Relaxed crystal structures

K2NiH6 (Fm-3m), relaxed in r2SCAN:
{"group": "Fm-3m", "cell": {"a": 7.924}, "sites": [["K", "8c", 0.25, 0.25, 0.25], ["Ni", "4a", 0, 0, 0], ["H", "24e", 0.1889, 0, 0]]}

RuCu2H6 (Fm-3m), relaxed in r2SCAN:
{"group": "Fm-3m", "cell": {"a": 6.262}, "sites": [["Cu", "8c", 0.25, 0.25, 0.25], ["Ru", "4a", 0, 0, 0], ["H", "24e", 0.2656, 0, 0]]}

K2RuH6 (Fm-3m), relaxed in r2SCAN:
{"group": "Fm-3m", "cell": {"a": 8.281}, "sites": [["K", "8c", 0.25, 0.25, 0.25], ["Ru", "4a", 0, 0, 0], ["H", "24e", 0.2074, 0, 0]]}

Na2AuH6 (Fm-3m), relaxed in r2SCAN:
{"group": "Fm-3m", "cell": {"a": 7.233}, "sites": [["Na", "8c", 0.25, 0.25, 0.25], ["Au", "4a", 0, 0, 0], ["H", "24e", 0.2357, 0, 0]]}
